Relaxed point defects in AlSiSnLiN4 (I-4)

Each is one defect in a periodic cell, named by the atoms that it adds and removes. Nearby atoms may have rearranged, and its site needn't be the most stable one. Unless it was free, the lattice is the bulk crystal's, which may come from another functional.

N in place of one Li atom (Al10Li9N41Si10Sn10, charge -2), relaxed in r2SCAN:
80
Lattice="-4.6123 0 8.3948 -9.2245 4.6123 0 -6.9184 -6.9184 -4.1974" pbc="T T T"
N -7.838 -5.702 -3.078
N -10.593 -3.547 -3.119
Si -11.489 0.001 -2.193
Si -11.525 -4.63 -2.123
Li -13.856 -2.327 -2.126
Li -9.164 -2.314 -2.074
Si -6.921 -4.604 -2.046
N -12.641 -3.704 -1.152
N -10.434 -0.94 -1.162
N -12.559 0.899 -1.192
N -10.437 -5.506 -1.09
N -15.041 -0.952 -1.084
N -8.031 0.928 -1.096
N -7.973 -3.696 -1.014
N -5.922 -1.002 -0.967
Sn -11.53 -2.325 -0.101
Al -13.747 -0.035 -0.055
Al -9.214 -4.612 0.037
Al -9.259 0.01 -0.019
Al -4.628 -0.04 -0.007
Sn -11.567 2.303 -0.045
Sn -6.935 2.279 -0.003
Al -9.253 4.582 0.011
Sn -16.129 -2.275 0.083
Sn -6.938 -2.513 0.404
N -5.108 -3.271 0.906
N -14.74 -3.433 1.086
N -10.215 -3.379 1.07
N -17.623 -1.307 1.063
N -12.864 -1.283 1.055
N -8.422 -1.163 1.13
N -3.534 -1.096 1.121
N -10.19 1.243 1.076
N -5.539 1.213 1.076
N -8.309 3.372 1.102
Li -11.529 -4.64 2.083
Si -18.477 -2.356 2.104
Si -13.776 -2.372 2.082
Si -9.412 -2.207 2.071
Si -4.459 -2.249 2.073
Li -11.558 0.026 2.076
Li -6.927 -0.003 2.075
Si -9.25 2.297 2.114
Li -2.244 0.029 2.159
N -7.146 -3.456 2.378
N -5.588 -1.302 3.034
N -10.344 -6.047 3.107
N -17.372 -3.271 3.098
N -12.701 -3.317 3.091
N -14.827 -1.508 3.106
N -10.444 -1.323 3.129
N -8.161 1.346 3.094
N -12.684 1.393 3.125
N -8.394 -3.111 3.152
N -10.277 3.225 3.172
Al -6.834 -2.365 3.982
Al -16.119 -2.322 4.143
Sn -13.86 -0.011 4.078
Sn -13.834 -4.656 4.187
Sn -9.28 -4.654 4.191
Al -11.577 -2.323 4.238
Sn -9.233 -0.038 4.214
Sn -4.56 0.008 4.198
Al -6.924 2.275 4.166
Al -11.498 2.27 4.261
N -17.059 -1.097 5.228
N -7.792 -1.123 5.214
N -15.186 1.083 5.212
N -10.617 -3.539 5.318
N -12.502 -1.086 5.292
N -5.972 1.08 5.269
N -12.491 3.462 5.327
N -10.589 1.026 5.361
Si -6.904 -0.03 6.249
Li -9.273 -2.346 6.347
Li -13.858 2.269 6.263
Li -9.216 2.265 6.298
Si -11.553 -0.08 6.361
N -5.83 -0.945 7.272
N -8.003 0.892 7.261

N in place of one Li atom (Al10Li9N41Si10Sn10, charge -4), loosely relaxed in r2SCAN:
80
Lattice="-4.6123 0 8.3948 -9.2245 4.6123 0 -6.9184 -6.9184 -4.1974" pbc="T T T"
N -7.841 -5.728 -3.068
N -10.571 -3.602 -3.09
N -12.324 -1.372 -2.76
Si -11.527 -4.677 -2.103
Si -6.894 -4.591 -2.087
Li -13.872 -2.354 -2.066
Si -11.458 -0.056 -2.127
Li -9.127 -2.292 -2.04
N -12.541 0.885 -1.164
N -10.434 -5.542 -1.071
N -12.656 -3.812 -1.118
N -15.055 -0.951 -1.08
N -10.304 -0.861 -1.107
N -7.988 0.98 -1.122
N -7.961 -3.704 -1.025
N -5.905 -0.999 -0.983
Sn -11.563 -2.277 -0.255
Al -13.753 -0.045 -0.065
Al -9.221 -4.589 0.035
Al -4.629 -0.048 -0.008
Al -0.033 -0.028 -0.015
Al -9.201 0.095 -0.022
Sn -11.588 2.301 -0.034
Sn -6.91 2.308 0.006
Sn -16.15 -2.262 0.077
Sn -6.95 -2.502 0.399
N -5.114 -3.284 0.907
N -10.227 -3.3 0.998
N -17.656 -1.32 1.035
N -12.88 -1.3 1.033
N -14.763 -3.432 1.085
N -8.396 -1.084 1.071
N -3.551 -1.102 1.14
N -5.543 1.19 1.072
N -10.188 1.273 1.078
N -8.308 3.377 1.103
Si -9.445 -2.093 1.99
Li -11.595 0.033 2.03
Li -11.523 -4.609 2.063
Si -13.788 -2.371 2.081
Si -18.512 -2.349 2.106
Si -4.479 -2.261 2.083
Li -6.926 -0.01 2.089
Si -9.246 2.304 2.116
Li -2.251 0.023 2.169
N -7.23 -3.375 2.346
N -10.484 -6.1 2.981
N -12.712 -3.316 3.082
N -17.37 -3.234 3.119
N -8.402 -2.813 3.091
N -14.832 -1.526 3.142
N -10.509 -1.257 3.071
N -5.585 -1.308 3.065
N -8.175 1.338 3.099
N -12.693 1.377 3.12
N -10.276 3.222 3.164
Sn -9.076 -4.703 4.048
Al -6.862 -2.356 3.989
Sn -13.856 -0.026 4.102
Sn -13.814 -4.663 4.2
Al -16.132 -2.312 4.242
Al -11.55 -2.339 4.217
Sn -9.229 -0.082 4.195
Al -11.485 2.248 4.242
Al -6.945 2.247 4.189
Sn -4.557 0.001 4.253
N -15.227 1.046 5.201
N -10.618 -3.554 5.268
N -12.476 -1.082 5.288
N -7.813 -1.128 5.265
N -10.561 1.024 5.343
N -6.008 1.06 5.287
N -12.464 3.416 5.305
Li -13.865 2.266 6.25
Li -9.274 -2.406 6.311
Si -6.925 -0.038 6.277
Li -9.221 2.277 6.311
Si -11.527 -0.068 6.352
N -5.856 -0.969 7.283
N -8.007 0.899 7.283

N in place of one Li atom (Al10Li9N41Si10Sn10, charge +3, atomic moments summing to 0.7 μB), loosely relaxed in r2SCAN:
80
Lattice="-4.6123 0 8.3948 -9.2245 4.6123 0 -6.9184 -6.9184 -4.1974" pbc="T T T"
N -7.837 -5.706 -3.111
N -10.599 -3.534 -3.099
Si -11.54 -4.616 -2.11
Si -6.887 -4.638 -2.13
Li -13.848 -2.334 -2.099
Li -9.254 -2.311 -2.144
Si -11.574 0.004 -2.066
N -7.983 -3.683 -1.155
N -10.442 -5.551 -1.127
N -12.611 -3.69 -1.085
N -15.068 -0.941 -1.079
N -10.464 -0.927 -1.1
N -5.806 -0.926 -1.146
N -7.994 0.938 -1.134
N -12.678 0.914 -1.039
Sn -6.999 -2.221 -0.154
Al -9.223 -4.601 -0.074
Sn -16.129 -2.347 -0.023
Sn -11.536 -2.31 -0.016
Al -13.861 -0.078 0.023
Al -9.244 0.047 -0.044
Al -4.635 -0.004 0.002
Sn -11.547 2.282 0.019
Sn -6.92 2.298 -0.001
Al -9.234 4.591 0.002
N -17.592 -1.281 1.007
N -8.271 -1.169 1.035
N -14.771 -3.393 1.104
N -10.112 -3.395 1.066
N -3.813 -1.337 1.058
N -12.896 -1.219 1.127
N -10.167 1.209 1.107
N -5.553 1.216 1.092
N -8.29 3.384 1.087
N -5.904 -3.453 1.354
Si -9.195 -2.262 1.966
Li -11.534 -4.606 2.111
N -6.906 -4.101 2.095
Si -18.455 -2.336 2.125
Si -13.816 -2.333 2.084
Li -11.531 -0.004 2.112
Li -6.907 0.037 2.099
Li -2.305 -0.006 2.084
Si -9.217 2.301 2.089
Si -4.649 -2.248 2.226
N -7.804 -3.337 2.85
N -10.317 -5.993 3.08
N -17.357 -3.238 3.1
N -12.764 -3.226 3.13
N -10.152 -1.495 3.144
N -12.804 1.358 3.117
N -8.13 1.38 3.095
N -10.321 3.235 3.072
N -14.851 -1.434 3.189
N -5.698 -1.302 3.176
Sn -9.199 -4.67 4.162
Sn -13.845 -4.634 4.212
Al -16.161 -2.334 4.22
Al -11.488 -2.333 4.195
Sn -9.185 0.011 4.196
Sn -4.604 0.078 4.245
Al -11.521 2.301 4.173
Al -6.921 2.302 4.204
Al -6.821 -2.234 4.293
Sn -13.836 0.002 4.278
N -10.536 -3.557 5.26
N -17.075 -1.081 5.288
N -12.427 -1.102 5.283
N -7.86 -1.101 5.309
N -15.236 1.086 5.338
N -10.589 1.082 5.252
N -6.005 1.099 5.334
N -12.436 3.548 5.262
Li -9.208 -2.32 6.286
Si -11.516 0.021 6.259
Si -6.926 -0.008 6.326
Li -13.829 2.323 6.32
Li -9.219 2.299 6.305
N -5.851 -0.954 7.317
N -8.012 0.91 7.325

N in place of one Li atom (Al10Li9N41Si10Sn10, charge +1, atomic moments summing to 0.7 μB), loosely relaxed in r2SCAN:
80
Lattice="-4.6123 0 8.3948 -9.2245 4.6123 0 -6.9184 -6.9184 -4.1974" pbc="T T T"
N -7.829 -5.711 -3.103
N -10.61 -3.557 -3.091
Li -9.259 -2.311 -2.156
Si -11.542 -4.633 -2.103
Si -6.874 -4.639 -2.124
Li -13.851 -2.316 -2.101
Si -11.583 0 -2.083
N -7.986 -3.687 -1.16
N -10.448 -5.553 -1.112
N -12.618 -3.695 -1.093
N -15.067 -0.938 -1.056
N -10.481 -0.929 -1.107
N -5.815 -0.92 -1.148
N -8.004 0.931 -1.136
N -12.677 0.911 -1.029
Sn -6.999 -2.226 -0.142
Al -9.254 0.041 -0.054
Al -9.201 -4.63 -0.045
Sn -16.152 -2.321 0.045
Sn -11.543 -2.317 -0.009
Al -4.632 0.004 -0.006
Sn -11.547 2.292 0.018
Sn -6.926 2.294 -0.011
Al -9.222 4.598 -0.002
Al -13.876 -0.062 0.064
N -17.588 -1.273 1.038
N -8.289 -1.152 1.018
N -14.755 -3.414 1.102
N -10.105 -3.382 1.053
N -3.775 -1.291 1.066
N -12.902 -1.238 1.141
N -10.168 1.215 1.1
N -5.565 1.206 1.092
N -8.294 3.379 1.089
N -5.84 -3.318 1.288
Si -9.191 -2.249 1.977
Li -11.51 -4.629 2.088
Si -13.801 -2.373 2.132
Si -18.449 -2.342 2.08
Li -11.532 -0.016 2.122
Li -6.914 0.024 2.098
Li -2.299 -0.005 2.101
Si -9.226 2.305 2.099
N -6.806 -3.988 2.233
Si -4.648 -2.237 2.199
N -7.91 -3.177 2.902
N -10.309 -6.008 3.071
N -17.37 -3.255 3.095
N -12.672 -3.312 3.08
N -10.194 -1.454 3.121
N -12.814 1.359 3.105
N -8.135 1.371 3.093
N -10.315 3.228 3.097
N -14.818 -1.543 3.21
N -5.692 -1.296 3.173
Sn -9.177 -4.648 4.105
Sn -13.823 -4.614 4.209
Al -16.142 -2.343 4.193
Al -11.493 -2.345 4.18
Sn -13.89 -0.049 4.201
Sn -9.201 0.009 4.199
Al -11.545 2.296 4.182
Al -6.919 2.295 4.201
Al -6.846 -2.233 4.277
Sn -4.579 0.049 4.258
N -10.522 -3.562 5.255
N -17.081 -1.081 5.264
N -12.433 -1.098 5.258
N -7.865 -1.09 5.319
N -15.246 1.082 5.321
N -10.593 1.085 5.258
N -6 1.084 5.318
N -12.484 3.483 5.305
Si -11.533 0.011 6.248
Li -9.215 -2.325 6.29
Si -6.924 0 6.325
Li -13.837 2.296 6.298
Li -9.217 2.3 6.304
N -5.849 -0.948 7.317
N -8.003 0.923 7.326

N in place of one Li atom (Al10Li9N41Si10Sn10, charge -1, atomic moments summing to 0.7 μB), loosely relaxed in r2SCAN:
80
Lattice="-4.6123 0 8.3948 -9.2245 4.6123 0 -6.9184 -6.9184 -4.1974" pbc="T T T"
N -7.84 -5.7 -3.09
N -10.594 -3.552 -3.118
Si -11.478 -0.01 -2.156
Si -11.528 -4.635 -2.124
Si -6.925 -4.613 -2.061
Li -13.854 -2.347 -2.111
Li -9.181 -2.315 -2.092
N -12.557 0.902 -1.172
N -10.447 -5.529 -1.096
N -12.637 -3.709 -1.144
N -15.041 -0.949 -1.098
N -10.424 -0.95 -1.136
N -8.02 0.925 -1.097
N -7.989 -3.697 -1.043
N -5.904 -0.988 -1.007
Sn -11.543 -2.328 -0.089
Al -13.761 -0.031 -0.052
Al -9.224 -4.62 0.019
Al -9.239 0.005 -0.013
Al -4.623 -0.034 -0.01
Sn -11.552 2.303 -0.029
Sn -6.928 2.283 -0.006
Al -9.246 4.588 0.005
Sn -16.131 -2.277 0.068
Sn -6.924 -2.456 0.257
N -5.188 -3.281 0.909
N -14.744 -3.425 1.083
N -10.206 -3.383 1.065
N -17.594 -1.273 1.072
N -12.872 -1.269 1.061
N -8.373 -1.192 1.125
N -3.561 -1.118 1.121
N -10.175 1.232 1.081
N -5.543 1.206 1.078
N -8.304 3.375 1.095
Li -11.529 -4.636 2.082
Si -13.789 -2.359 2.082
Si -18.464 -2.334 2.098
Si -4.489 -2.27 2.065
Si -9.401 -2.217 2.052
Li -11.55 0.021 2.077
Li -6.926 -0.003 2.082
Li -2.252 0.02 2.142
Si -9.24 2.3 2.109
N -7.198 -3.48 2.405
N -5.638 -1.36 3.046
N -10.326 -6.018 3.11
N -17.373 -3.26 3.095
N -12.707 -3.303 3.087
N -8.366 -3.142 3.146
N -14.842 -1.484 3.105
N -10.407 -1.334 3.123
N -8.154 1.348 3.093
N -12.698 1.389 3.112
N -10.278 3.229 3.156
Al -16.116 -2.327 4.148
Al -6.842 -2.345 4.122
Sn -13.848 -0.015 4.096
Sn -13.836 -4.647 4.181
Al -11.568 -2.321 4.224
Sn -9.232 -0.021 4.213
Sn -4.584 -0.007 4.184
Al -11.504 2.283 4.242
Al -6.923 2.277 4.172
Sn -9.271 -4.68 4.254
N -7.816 -1.119 5.244
N -15.175 1.068 5.244
N -10.61 -3.535 5.312
N -17.042 -1.107 5.256
N -12.491 -1.089 5.285
N -10.593 1.042 5.342
N -5.979 1.068 5.268
N -12.486 3.488 5.313
Li -9.262 -2.337 6.349
Si -11.549 -0.062 6.338
Si -6.908 -0.024 6.266
Li -13.839 2.275 6.28
Li -9.219 2.276 6.293
N -5.827 -0.945 7.275
N -8.006 0.9 7.266

N in place of one Al atom (Al9Li10N41Si10Sn10, charge -2), loosely relaxed in r2SCAN:
80
Lattice="-4.6123 0 8.3948 -9.2245 4.6123 0 -6.9184 -6.9184 -4.1974" pbc="T T T"
N -10.594 -3.54 -3.123
N -8.113 -5.593 -2.742
Si -11.516 -4.609 -2.107
Si -6.957 -4.58 -2.061
Li -13.859 -2.287 -2.147
Li -9.217 -2.335 -2.097
Si -11.531 0.007 -2.102
N -12.598 -3.665 -1.106
N -15.024 -0.878 -1.111
N -10.444 -0.923 -1.101
N -5.83 -0.935 -1.088
N -12.603 0.934 -1.085
N -7.994 0.923 -1.082
N -10.48 -5.524 -1.045
N -7.965 -3.589 -1.014
Sn -16.103 -2.323 -0.139
Al -9.194 -4.614 -0.006
Sn -11.522 -2.314 -0.004
Al -13.824 0.004 0.007
Al -9.213 -0.011 0.004
Al -4.607 0.006 -0.003
Sn -11.464 2.275 0.025
Sn -6.929 2.346 0.037
Sn -6.896 -2.27 0.07
N -14.764 -3.382 1.043
N -17.431 -1.265 0.984
N -10.136 -3.366 1.074
N -5.511 -3.383 1.118
N -12.9 -1.225 1.098
N -8.284 -1.189 1.139
N -3.647 -1.228 1.084
N -10.139 1.166 1.131
N -5.519 1.206 1.098
N -8.142 3.282 1.286
Si -18.383 -2.286 2.044
Li -11.589 -4.707 2.142
Si -13.848 -2.324 2.079
Si -9.22 -2.313 2.101
Si -4.581 -2.302 2.109
Li -16.148 -0.031 2.068
Li -11.532 -0.022 2.098
Li -6.907 0.022 2.127
Si -9.168 2.259 2.111
Li -2.319 -0.033 2.16
N -10.173 -5.833 2.836
N -12.776 -3.252 3.088
N -17.347 -3.242 3.083
N -8.14 -3.228 3.11
N -14.919 -1.378 3.091
N -10.336 -1.406 3.097
N -5.671 -1.378 3.113
N -12.738 1.363 3.107
N -10.298 3.16 3.101
N -8.16 1.287 3.162
Al -6.933 2.319 4.135
Sn -13.763 -4.7 4.209
Sn -9.269 -4.667 4.163
Al -16.135 -2.325 4.195
Al -11.558 -2.337 4.183
Al -6.92 -2.311 4.186
Sn -13.842 -0.009 4.194
Sn -9.274 -0.045 4.203
Sn -4.609 0.015 4.227
Al -11.519 2.29 4.203
N -6.043 1.096 5.22
N -10.633 -3.551 5.266
N -17.057 -1.068 5.275
N -12.465 -1.092 5.288
N -7.877 -1.108 5.292
N -15.196 1.105 5.301
N -10.619 1.062 5.302
N -12.445 3.518 5.279
Si -7.029 0.092 6.2
Li -9.235 -2.344 6.3
Si -11.54 -0.01 6.311
Li -13.766 2.306 6.322
Li -9.235 2.333 6.279
N -5.916 -0.762 7.262
N -8.066 0.96 7.26
N -5.213 0.169 7.864

N in place of one Al atom (Al9Li10N41Si10Sn10, charge -4), loosely relaxed in r2SCAN:
80
Lattice="-4.6123 0 8.3948 -9.2245 4.6123 0 -6.9184 -6.9184 -4.1974" pbc="T T T"
N -10.546 -3.597 -3.148
N -8.136 -5.617 -2.487
Li -13.868 -2.282 -2.171
Si -11.512 -4.613 -2.127
Li -9.2 -2.37 -2.101
Si -11.566 -0.027 -2.086
Si -6.937 -4.575 -1.995
N -12.612 -3.642 -1.15
N -14.982 -0.886 -1.095
N -10.437 -0.947 -1.116
N -5.829 -0.939 -1.072
N -12.668 0.833 -1.093
N -8.004 0.919 -1.084
N -10.524 -5.525 -1.027
N -7.923 -3.536 -0.978
Sn -16.119 -2.339 -0.228
Al -9.167 -4.633 -0.064
Sn -11.49 2.373 -0.111
Sn -11.53 -2.318 -0.012
Al -13.822 -0.016 0.046
Al -9.244 0 0.01
Al -4.604 -0.007 0.023
Sn -6.959 2.358 0.031
Sn -6.876 -2.245 0.128
N -17.389 -1.273 0.933
N -14.778 -3.374 1.02
N -10.111 -3.353 1.032
N -12.896 -1.248 1.125
N -10.198 1.137 1.122
N -5.551 1.216 1.093
N -5.52 -3.407 1.167
N -8.292 -1.165 1.163
N -3.72 -1.218 1.161
N -8.21 3.3 1.258
Si -18.347 -2.259 2.013
Li -11.596 -4.69 2.116
Si -13.851 -2.352 2.09
Si -9.229 -2.311 2.102
Li -16.162 -0.057 2.069
Li -11.555 -0.006 2.094
Si -9.236 2.231 2.067
Si -4.593 -2.307 2.151
Li -2.376 -0.09 2.205
Li -6.912 0.029 2.151
N -10.064 -5.714 2.741
N -12.782 -3.258 3.106
N -17.353 -3.245 3.077
N -8.138 -3.213 3.115
N -14.925 -1.394 3.093
N -10.354 -1.418 3.102
N -8.181 1.302 3.12
N -10.33 3.116 3.098
N -5.691 -1.39 3.16
N -12.764 1.342 3.156
N -12.087 -6.444 3.563
Al -6.962 2.343 4.088
Sn -13.609 -4.871 4.224
Sn -9.248 -4.663 4.174
Al -16.106 -2.376 4.193
Al -11.571 -2.351 4.187
Al -6.931 -2.317 4.21
Sn -13.866 -0.029 4.226
Sn -9.266 -0.041 4.184
Al -11.529 2.272 4.222
Sn -4.631 0.022 4.265
N -17.041 -1.112 5.249
N -6.1 1.134 5.165
N -10.646 -3.573 5.268
N -12.462 -1.103 5.301
N -7.885 -1.113 5.285
N -10.612 1.048 5.314
N -15.227 1.086 5.323
N -12.42 3.535 5.273
Si -7.005 0.071 6.214
Li -9.22 -2.355 6.327
Si -11.537 -0.021 6.325
Li -9.205 2.317 6.298
Li -13.804 2.379 6.373
N -5.572 -0.554 7.068
N -8.074 0.918 7.273

N in place of one Al atom (Al9Li10N41Si10Sn10, charge -6), loosely relaxed in r2SCAN:
80
Lattice="-4.6123 0 8.3948 -9.2245 4.6123 0 -6.9184 -6.9184 -4.1974" pbc="T T T"
N -10.607 -3.53 -3.138
N -15.427 -3.135 -2.418
N -7.784 -6.044 -2.215
Si -11.539 -4.622 -2.173
Li -9.222 -2.387 -2.159
Si -11.516 0.062 -2.078
Si -6.816 -4.605 -2.014
Li -13.782 -2.163 -2.046
N -8.079 0.752 -1.252
N -10.521 -5.533 -1.061
N -12.62 -3.662 -1.145
N -7.965 -3.637 -1.098
N -5.838 -1.021 -1.116
N -10.451 -0.939 -1.101
N -14.824 -0.672 -1.024
N -12.451 1.078 -1.032
Sn -16.119 -2.276 -0.331
Al -9.196 -4.651 -0.071
Al -13.865 -4.563 -0.061
Al -4.641 0.022 -0.052
Sn -11.544 -2.311 -0.015
Sn -6.905 -2.318 0.042
Al -9.213 0.014 -0.035
Al -13.671 0.176 0.037
Sn -7.097 2.466 -0.03
Sn -11.259 2.664 0.059
N -17.428 -1.236 0.941
N -10.103 -3.369 1.007
N -14.767 -3.299 0.951
N -5.535 1.215 1.041
N -8.275 -1.193 1.098
N -3.699 -1.186 1.091
N -12.855 -1.138 1.078
N -10.067 1.279 1.07
N -9.685 4.408 1.119
N -5.516 -3.345 1.156
Si -18.344 -2.263 2.022
Si -13.845 -2.276 1.995
Li -16.126 -0.059 2.015
Li -11.511 0.062 2.045
Li -11.58 -4.687 2.11
Si -9.208 -2.313 2.055
Si -4.583 -2.259 2.127
Li -6.888 0.074 2.07
Si -9.297 2.316 2.244
Li -2.404 -0.158 2.293
N -10.189 -5.871 2.866
N -12.735 -3.188 2.893
N -17.248 -3.193 2.981
N -14.924 -1.373 3.042
N -10.332 -1.391 3.01
N -8.121 -3.229 3.052
N -5.67 -1.346 3.131
N -12.783 1.348 3.126
N -8.139 1.345 3.099
N -10.44 2.995 3.308
Sn -9.223 -4.689 4.111
Al -11.562 -2.391 4.055
Sn -9.286 -0.007 4.135
Sn -13.669 -4.782 4.179
Al -16.117 -2.337 4.158
Al -6.911 -2.31 4.171
Sn -13.845 -0.066 4.179
Sn -4.628 0.02 4.309
Al -11.621 2.206 4.331
N -7.944 -1.109 5.145
N -10.64 -3.601 5.175
N -12.452 -1.213 5.192
N -15.199 1.055 5.226
N -6.081 1.119 5.214
N -17.03 -1.047 5.277
N -10.652 0.958 5.306
N -12.454 3.527 5.315
Si -7.006 -0.027 6.179
Li -9.219 2.345 6.235
Li -9.161 -2.331 6.286
Si -11.572 -0.137 6.269
Li -13.804 2.294 6.288
N -5.89 -1.059 6.857
N -8.12 0.871 7.145

N in place of one Al atom (Al9Li10N41Si10Sn10, charge +1, atomic moments summing to 0.8 μB), loosely relaxed in r2SCAN:
80
Lattice="-4.6123 0 8.3948 -9.2245 4.6123 0 -6.9184 -6.9184 -4.1974" pbc="T T T"
N -15.866 -2.131 -3.968
N -7.543 -5.889 -3.221
N -10.531 -3.596 -3.139
Si -6.803 -4.665 -2.071
Si -11.509 -4.627 -2.122
Li -9.213 -2.337 -2.126
Si -11.524 -0.01 -2.095
Li -13.776 -2.253 -2.035
N -10.437 -5.582 -1.124
N -7.999 -3.804 -1.141
N -12.587 -3.667 -1.133
N -10.438 -0.931 -1.087
N -5.852 -0.933 -1.11
N -12.638 0.9 -1.11
N -8.008 0.946 -1.099
N -15.039 -0.978 -1.01
Sn -11.558 2.357 -0.098
Al -9.256 -4.653 0.006
Al -13.84 -4.571 -0.048
Sn -11.519 -2.307 0.007
Sn -6.933 -2.333 -0.038
Al -13.816 -0.007 0.039
Al -9.233 0.026 0
Al -4.635 -0.005 -0.01
Sn -6.962 2.317 0.011
Sn -16.193 -2.286 0.121
N -10.151 1.334 1.043
N -8.37 3.696 1.019
N -14.773 -3.402 1.111
N -10.168 -3.429 1.1
N -5.564 -3.395 1.09
N -12.89 -1.24 1.119
N -8.313 -1.244 1.066
N -3.698 -1.22 1.074
N -5.57 1.236 1.082
N -17.642 -1.216 1.234
Li -11.572 -4.649 2.118
Si -13.822 -2.327 2.112
Si -9.241 -2.319 2.085
Si -4.624 -2.3 2.081
Li -16.156 0.011 2.136
Li -11.548 0.033 2.066
Li -6.926 0.004 2.063
Li -2.322 -0.046 2.062
Si -9.331 2.464 2.06
Si -18.534 -2.388 2.186
N -8.161 1.536 2.967
N -17.388 -3.254 3.138
N -12.725 -3.265 3.112
N -8.157 -3.243 3.094
N -14.915 -1.397 3.097
N -10.329 -1.364 3.057
N -5.712 -1.373 3.079
N -12.766 1.386 3.092
N -10.368 3.325 3.139
N -10.44 -6.117 3.399
Sn -13.763 -4.706 4.139
Sn -9.254 0.083 4.072
Al -16.109 -2.344 4.201
Al -11.518 -2.3 4.199
Al -6.934 -2.288 4.184
Sn -13.844 0.002 4.185
Sn -4.647 -0.009 4.188
Al -11.573 2.325 4.207
Sn -9.168 -4.596 4.253
N -7.922 -1.017 5.165
N -6.019 1.111 5.244
N -10.58 -3.536 5.309
N -17.048 -1.126 5.302
N -12.461 -1.079 5.287
N -15.241 1.066 5.261
N -10.604 1.108 5.267
N -12.519 3.52 5.323
Si -6.951 -0.019 6.221
Li -9.225 -2.261 6.267
Si -11.528 0.013 6.279
Li -13.876 2.295 6.284
Li -9.224 2.282 6.311
N -5.914 -1.051 7.077
N -8.002 0.902 7.288

N in place of one Al atom (Al9Li10N41Si10Sn10, charge -1, atomic moments summing to 0.7 μB), loosely relaxed in r2SCAN:
80
Lattice="-4.6123 0 8.3948 -9.2245 4.6123 0 -6.9184 -6.9184 -4.1974" pbc="T T T"
N -10.621 -3.5 -3.104
N -8.035 -5.633 -2.936
Si -11.525 -4.605 -2.099
Si -6.948 -4.605 -2.115
Li -13.851 -2.286 -2.147
Li -9.228 -2.309 -2.09
Si -11.535 0.006 -2.107
N -10.457 -5.527 -1.073
N -12.595 -3.677 -1.083
N -7.984 -3.632 -1.073
N -15.042 -0.902 -1.138
N -10.447 -0.909 -1.101
N -5.826 -0.928 -1.095
N -12.634 0.919 -1.095
N -7.991 0.937 -1.089
Sn -16.106 -2.329 -0.118
Al -9.196 -4.614 -0.005
Sn -11.523 -2.301 -0.007
Sn -6.914 -2.29 0.019
Al -13.862 -0.013 -0.008
Al -9.206 -0.004 -0.009
Al -4.615 0.008 0.004
Sn -6.92 2.35 0.022
Sn -11.585 2.199 0.111
N -17.435 -1.258 0.986
N -14.763 -3.383 1.064
N -10.126 -3.353 1.064
N -5.533 -3.384 1.104
N -12.909 -1.213 1.088
N -8.28 -1.192 1.112
N -3.685 -1.217 1.113
N -10.132 1.191 1.107
N -5.516 1.219 1.09
N -8.116 3.288 1.297
Li -11.524 -4.612 2.096
Si -18.399 -2.264 2.051
Si -13.849 -2.304 2.081
Si -9.211 -2.3 2.096
Si -4.625 -2.303 2.122
Li -16.161 -0.019 2.072
Li -11.535 -0.035 2.119
Li -6.91 0.02 2.111
Li -2.296 -0.005 2.12
Si -9.164 2.272 2.117
N -10.187 -5.802 2.839
N -17.353 -3.228 3.08
N -12.773 -3.228 3.086
N -8.133 -3.21 3.11
N -14.926 -1.366 3.092
N -10.328 -1.393 3.096
N -5.69 -1.363 3.123
N -12.754 1.369 3.102
N -10.303 3.173 3.088
N -8.151 1.299 3.167
Sn -13.827 -4.6 4.224
Sn -9.265 -4.648 4.156
Al -16.155 -2.298 4.188
Al -11.548 -2.325 4.19
Al -6.921 -2.304 4.194
Sn -13.847 -0.005 4.201
Sn -9.266 -0.035 4.209
Sn -4.591 0.019 4.215
Al -11.523 2.301 4.198
Al -6.925 2.316 4.168
N -10.613 -3.532 5.272
N -17.064 -1.057 5.272
N -12.463 -1.084 5.292
N -7.861 -1.106 5.319
N -15.2 1.118 5.318
N -10.612 1.078 5.302
N -6.001 1.091 5.282
N -12.451 3.524 5.287
Si -7.02 0.089 6.212
Li -9.241 -2.335 6.295
Si -11.534 0.001 6.306
Li -13.738 2.265 6.284
Li -9.238 2.336 6.28
N -8.019 0.949 7.298
N -5.94 -0.865 7.356
N -5.087 -0.229 8.01
